Relaxed point defects in CaYZrSb3 (Imm2)

Each is one defect in a periodic cell, named by the atoms that it adds and removes. Nearby atoms may have rearranged, and its site needn't be the most stable one. Unless it was free, the lattice is the bulk crystal's, which may come from another functional.

One Ca vacancy (Ca7Sb24Y8Zr8), relaxed in r2SCAN:
47
Lattice="-8.5803 6.1119 0 0 12.2237 0 0 24.4474 -13.1323" pbc="T T T"
Sb 0 27.356 -12.994
Sb -4.29 27.503 -13.007
Sb -4.29 33.615 -13.007
Sb 0 33.762 -12.994
Zr -2.123 27.452 -10.978
Zr -6.458 27.555 -10.978
Zr -6.458 33.564 -10.978
Zr -2.123 33.667 -10.978
Sb -2.067 24.447 -10.919
Sb -6.513 30.559 -10.919
Sb -2.148 30.559 -10.897
Sb -6.432 36.671 -10.897
Sb -4.29 21.391 -8.948
Sb 0 21.393 -8.929
Sb -4.29 27.503 -8.948
Sb 0 27.501 -8.929
Y 0 18.336 -8.725
Y -4.28 24.447 -8.734
Y 0 24.447 -8.681
Y -4.3 30.559 -8.734
Ca -2.154 15.28 -6.593
Ca -6.426 21.392 -6.593
Ca -2.154 21.391 -6.593
Ca -6.426 27.503 -6.593
Sb -6.425 18.336 -6.445
Sb -2.157 18.336 -6.45
Sb -6.424 24.447 -6.45
Sb -2.156 24.447 -6.445
Zr -4.269 12.224 -4.371
Zr 0 12.224 -4.387
Zr -4.311 18.336 -4.371
Zr 0 18.336 -4.397
Sb 0 9.161 -4.32
Sb -4.29 15.28 -4.302
Sb 0 15.286 -4.32
Sb -4.29 21.391 -4.302
Sb -2.141 6.112 -2.366
Sb -6.439 12.224 -2.366
Sb -2.103 12.224 -2.37
Sb -6.477 18.336 -2.37
Y -6.451 9.147 -2.118
Y -2.129 9.189 -2.118
Y -6.451 15.301 -2.118
Y -2.129 15.258 -2.118
Ca -4.328 6.112 -0.032
Ca 0 6.112 -0.012
Ca -4.252 12.224 -0.032

One Y vacancy (Ca8Sb24Y7Zr8), relaxed in r2SCAN:
47
Lattice="-8.5803 6.1119 0 0 12.2237 0 0 24.4474 -13.1323" pbc="T T T"
Sb -4.29 27.503 -13.005
Sb 0 27.5 -13.021
Sb -4.29 33.615 -13.005
Sb 0 33.619 -13.021
Zr -2.126 27.448 -10.946
Zr -6.454 27.559 -10.946
Sb -2.16 30.559 -10.876
Zr -6.454 33.56 -10.946
Zr -2.126 33.671 -10.946
Sb -6.421 36.671 -10.876
Sb -2.077 24.447 -10.819
Sb -6.503 30.559 -10.819
Sb 0 21.457 -8.977
Sb 0 27.438 -8.977
Sb -4.29 21.391 -8.942
Sb -4.29 27.503 -8.942
Y 0 18.336 -8.731
Y -4.264 24.447 -8.684
Y -4.317 30.559 -8.684
Ca -2.126 15.257 -6.619
Ca -6.454 21.369 -6.619
Ca -2.126 21.414 -6.619
Ca -6.454 27.526 -6.619
Sb -6.438 18.336 -6.425
Sb -2.136 18.336 -6.447
Sb -6.444 24.447 -6.447
Sb -2.142 24.447 -6.425
Zr -4.272 12.224 -4.409
Zr 0 12.224 -4.44
Zr -4.308 18.336 -4.409
Zr 0 18.336 -4.389
Sb 0 9.16 -4.321
Sb -4.29 15.28 -4.33
Sb 0 15.288 -4.321
Sb -4.29 21.391 -4.33
Sb -2.146 6.112 -2.361
Sb -6.434 12.224 -2.361
Sb -2.141 12.224 -2.369
Sb -6.439 18.336 -2.369
Y -6.431 9.165 -2.142
Y -2.15 9.17 -2.142
Y -6.431 15.282 -2.142
Y -2.15 15.277 -2.142
Ca -4.298 6.112 -0.014
Ca 0 6.112 -0.007
Ca -4.282 12.224 -0.014
Ca 0 12.224 -0.034

One Zr vacancy (Ca8Sb24Y8Zr7), relaxed in r2SCAN:
47
Lattice="-8.5803 6.1119 0 0 12.2237 0 0 24.4474 -13.1323" pbc="T T T"
Sb -4.29 27.503 -13.003
Sb 0 27.504 -12.998
Sb -4.29 33.615 -13.003
Sb 0 33.615 -12.998
Zr -6.436 27.523 -10.957
Zr -2.144 27.484 -10.957
Zr -6.436 33.596 -10.957
Zr -2.144 33.635 -10.957
Sb -2.125 24.447 -10.883
Sb -6.455 30.559 -10.883
Sb -2.141 30.559 -10.891
Sb -6.439 36.671 -10.891
Sb -4.29 21.391 -8.941
Sb 0 21.392 -8.94
Sb -4.29 27.503 -8.941
Sb 0 27.503 -8.94
Y 0 18.336 -8.701
Y -4.304 24.447 -8.705
Y -4.276 30.559 -8.705
Y 0 24.447 -8.615
Ca -2.132 15.264 -6.575
Ca -6.448 21.376 -6.575
Ca -2.132 21.407 -6.575
Ca -6.448 27.519 -6.575
Sb -6.392 18.336 -6.447
Sb -2.137 18.336 -6.445
Sb -6.443 24.447 -6.445
Sb -2.188 24.447 -6.447
Zr -4.246 12.224 -4.409
Zr -4.334 18.336 -4.409
Zr 0 18.336 -4.377
Sb 0 9.051 -4.289
Sb -4.29 15.28 -4.318
Sb 0 15.396 -4.289
Sb -4.29 21.391 -4.318
Sb -2.162 6.112 -2.368
Sb -6.419 12.224 -2.368
Sb -2.145 12.224 -2.437
Sb -6.435 18.336 -2.437
Y -6.439 9.152 -2.142
Y -2.142 9.184 -2.142
Y -6.439 15.296 -2.142
Y -2.142 15.264 -2.142
Ca 0 12.224 -0.097
Ca -4.291 6.112 -0.034
Ca 0 6.112 -0.044
Ca -4.289 12.224 -0.034

One Sb vacancy (Ca8Sb23Y8Zr8, net moment 1 μB), relaxed in r2SCAN:
47
Lattice="-8.5803 6.1119 0 0 12.2237 0 0 24.4474 -13.1323" pbc="T T T"
Sb -4.291 27.503 -13.003
Sb 0 27.503 -13.028
Sb -4.29 33.615 -13.003
Sb 0 33.615 -13.014
Sb -2.152 24.449 -10.893
Zr -6.455 27.503 -10.95
Zr -2.134 27.503 -10.946
Sb -6.428 30.561 -10.893
Sb -2.152 30.558 -10.893
Zr -6.446 33.615 -10.946
Zr -2.125 33.615 -10.95
Sb -6.428 36.669 -10.893
Sb -4.293 21.391 -8.93
Sb 0 21.391 -8.921
Sb -4.287 27.503 -8.93
Sb 0 27.503 -8.913
Y 0 18.338 -8.713
Y -4.29 24.447 -8.713
Y 0 24.445 -8.713
Y -4.29 30.559 -8.713
Ca -2.165 15.28 -6.619
Ca -6.416 21.391 -6.619
Ca -2.184 21.391 -6.625
Ca -6.396 27.503 -6.625
Sb -6.458 18.348 -6.427
Sb -2.122 18.323 -6.427
Sb -6.458 24.435 -6.427
Sb -2.122 24.46 -6.427
Zr 0 11.959 -4.424
Zr -4.29 12.224 -4.371
Zr -4.29 18.336 -4.371
Zr 0 18.6 -4.424
Sb 0 9.168 -4.327
Sb -4.252 15.28 -4.318
Sb -4.328 21.391 -4.318
Sb -2.103 6.092 -2.391
Sb -6.478 12.203 -2.391
Sb -2.103 12.244 -2.391
Sb -6.478 18.356 -2.391
Y -6.373 9.168 -2.062
Y -2.174 9.168 -2.107
Y -6.406 15.28 -2.107
Y -2.207 15.28 -2.062
Ca -4.29 6.112 -0.034
Ca 0 6.112 -0.021
Ca -4.29 12.224 -0.034
Ca 0 12.224 -0.021
